Relaxed structures: C2/m NbAs2(10-1) on Fm-3m Au(111)

3 cells of NbAs2(10-1) on 12 of Au(111), with [101] along [01-1]; the film is strained by −0.4% and −1.4% in the plane and +0.7% along its normal. The learned potential PET-MAD placed the film on the substrate, for up to three pairs of terminations. DFT then relaxed up to 6 Å on each side of the interface, with the rest of the substrate held and the rest of the film rigid, and the same atoms of each slab alone.

The interface (48 As, 60 Au and 24 Nb atoms), relaxed in r2SCAN+rVV10:
132
Lattice="-4.361 -7.5535 0 8.722 -5.0357 0 0 0 38.4" pbc="T T F"
Au 4.363 -10.913 6.613
Au 0.001 -8.396 6.613
Au 2.909 -8.396 6.613
Au 5.816 -8.396 6.613
Au -1.452 -5.878 6.613
Au 1.455 -5.878 6.613
Au 4.363 -5.878 6.613
Au 7.27 -5.878 6.613
Au 0.001 -3.36 6.613
Au 2.909 -3.36 6.613
Au 5.816 -3.36 6.613
Au 1.455 -0.842 6.613
Au 2.907 -10.075 9.041
Au -1.453 -7.558 9.041
Au 1.454 -7.558 9.041
Au 4.361 -7.558 9.041
Au -2.907 -5.04 9.041
Au 0 -5.04 9.041
Au 2.907 -5.04 9.041
Au 5.815 -5.04 9.041
Au -1.454 -2.522 9.041
Au 1.454 -2.522 9.041
Au 4.361 -2.522 9.041
Au 0 -0.004 9.041
Au 1.454 -9.232 11.412
Au 4.361 -9.232 11.412
Au -2.907 -6.714 11.412
Au 0 -6.714 11.412
Au 2.907 -6.714 11.412
Au 5.815 -6.714 11.412
Au -1.454 -4.196 11.412
Au 1.454 -4.196 11.412
Au 4.361 -4.196 11.412
Au 7.268 -4.196 11.412
Au 0 -1.679 11.412
Au 2.907 -1.679 11.412
Au 2.842 -8.444 13.74
Au 5.83 -8.421 13.73
Au 4.38 -5.855 13.746
Au 7.286 -5.8 13.731
Au 0.02 -3.375 13.732
Au -2.923 -8.379 13.79
Au -1.51 -5.916 13.765
Au 1.493 -5.921 13.752
Au 2.901 -3.312 13.796
Au 5.759 -3.334 13.829
Au 4.337 -10.865 13.857
Au -0.036 -8.393 13.86
Au 4.318 -7.681 15.943
Au 7.324 -7.384 15.989
Au -0.091 -5.148 15.973
Au 2.939 -4.977 16.081
Au -4.293 -7.445 16.187
Au 5.819 -5.073 16.161
Au 1.373 -2.522 16.16
Au 2.884 -10.06 16.331
Au -1.424 -7.578 16.344
Au 1.425 -7.625 16.28
Au -2.915 -5.059 16.393
Au 4.355 -2.548 16.401
As 3.954 -6.69 18.175
As 1.09 -5.03 18.157
As -1.901 -3.433 18.185
As 5.925 -3.492 18.488
As 2.86 -1.723 18.478
As 0 -0.143 18.673
Nb 3.432 -4.279 19.128
Nb 6.315 -6.005 19.172
Nb 0.491 -2.647 19.166
Nb 4.817 -8.565 19.841
Nb 1.937 -6.868 19.833
Nb -0.971 -5.225 19.832
As 2.363 -9.44 20.201
As -0.505 -7.79 20.193
As -3.43 -6.095 20.235
As 4.267 -6.165 20.948
As 1.381 -4.498 20.944
As -1.56 -2.855 20.963
As 6.92 -4.953 21.626
As 4.019 -3.261 21.617
As 1.103 -1.595 21.623
As 4.421 -9.274 22.33
As 1.516 -7.598 22.317
As -1.387 -5.919 22.325
Nb 1.984 -10.139 22.807
Nb -0.921 -8.461 22.804
Nb -3.827 -6.78 22.815
Nb 4.865 -5.153 23.388
Nb 1.958 -3.475 23.388
Nb -0.95 -1.796 23.388
As 5.33 -7.721 23.926
As 2.423 -6.042 23.926
As -0.484 -4.364 23.926
As 7.191 -4.481 24.572
As 4.283 -2.802 24.572
As 1.376 -1.124 24.572
As 2.586 -9.094 25.298
As -0.322 -7.416 25.298
As -3.229 -5.737 25.298
As 4.446 -5.86 25.933
As 1.539 -4.181 25.933
As -1.368 -2.503 25.933
Nb 4.912 -8.421 26.478
Nb 2.005 -6.742 26.478
Nb -0.903 -5.063 26.478
Nb 3.416 -11.007 27.067
Nb 0.509 -9.329 27.067
Nb -2.398 -7.65 27.067
As 5.333 -4.334 27.563
As 2.426 -2.656 27.563
As -0.481 -0.977 27.563
As 2.83 -8.667 28.223
As -0.077 -6.989 28.223
As -2.984 -5.31 28.223
As 5.501 -7.404 28.884
As 2.593 -5.726 28.884
As -0.314 -4.047 28.884
As 3.022 -11.694 29.707
As 0.115 -10.015 29.707
As -2.792 -8.337 29.707
Nb 4.903 -5.078 30.071
Nb 1.995 -3.399 30.071
Nb -0.912 -1.721 30.071
Nb 3.423 -7.643 30.616
Nb 0.515 -5.964 30.616
Nb -2.392 -4.286 30.616
As 3.929 -10.133 31.308
As 1.022 -8.455 31.308
As -1.885 -6.776 31.308
As 5.763 -6.948 31.774
As 2.856 -5.269 31.774
As -0.052 -3.591 31.774

The strained slab of C2/m NbAs2(10-1) alone (48 As and 24 Nb atoms), relaxed in r2SCAN+rVV10:
72
Lattice="-4.361 -7.5535 0 8.722 -5.0357 0 0 0 26.88" pbc="T T F"
As 3.963 -6.747 6.559
As 1.056 -5.068 6.559
As -1.851 -3.39 6.559
As 5.801 -3.564 7.115
As 2.893 -1.886 7.115
As -0.014 -0.207 7.115
Nb 6.317 -6.028 7.728
Nb 3.409 -4.349 7.728
Nb 0.502 -2.671 7.728
Nb 4.837 -8.591 8.282
Nb 1.929 -6.913 8.282
Nb -0.978 -5.234 8.282
As 2.364 -9.516 8.683
As -0.543 -7.837 8.683
As -3.45 -6.159 8.683
As 4.248 -6.253 9.463
As 1.341 -4.574 9.463
As -1.566 -2.895 9.463
As 6.912 -4.995 10.148
As 4.005 -3.317 10.148
As 1.097 -1.638 10.148
As 4.426 -9.302 10.809
As 1.518 -7.624 10.809
As -1.389 -5.945 10.809
Nb 1.985 -10.172 11.303
Nb -0.923 -8.493 11.303
Nb -3.83 -6.815 11.303
Nb 4.857 -5.197 11.894
Nb 1.95 -3.519 11.894
Nb -0.957 -1.84 11.894
As 5.323 -7.765 12.432
As 2.415 -6.086 12.432
As -0.492 -4.408 12.432
As 7.183 -4.524 13.078
As 4.276 -2.846 13.078
As 1.368 -1.167 13.078
As 2.578 -9.138 13.804
As -0.33 -7.46 13.804
As -3.237 -5.781 13.804
As 4.439 -5.904 14.44
As 1.531 -4.225 14.44
As -1.376 -2.547 14.44
Nb 4.904 -8.464 14.984
Nb 1.997 -6.786 14.984
Nb -0.911 -5.107 14.984
Nb 3.409 -11.051 15.573
Nb 0.501 -9.373 15.573
Nb -2.406 -7.694 15.573
As 5.326 -4.378 16.069
As 2.418 -2.7 16.069
As -0.489 -1.021 16.069
As 2.823 -8.711 16.729
As -0.085 -7.032 16.729
As -2.992 -5.354 16.729
As 5.493 -7.448 17.39
As 2.585 -5.77 17.39
As -0.322 -4.091 17.39
As 3.015 -11.738 18.213
As 0.107 -10.059 18.213
As -2.8 -8.381 18.213
Nb 4.895 -5.122 18.577
Nb 1.988 -3.443 18.577
Nb -0.92 -1.764 18.577
Nb 3.415 -7.687 19.122
Nb 0.507 -6.008 19.122
Nb -2.4 -4.329 19.122
As 3.921 -10.177 19.814
As 1.014 -8.499 19.814
As -1.893 -6.82 19.814
As 5.755 -6.992 20.28
As 2.848 -5.313 20.28
As -0.06 -3.635 20.28
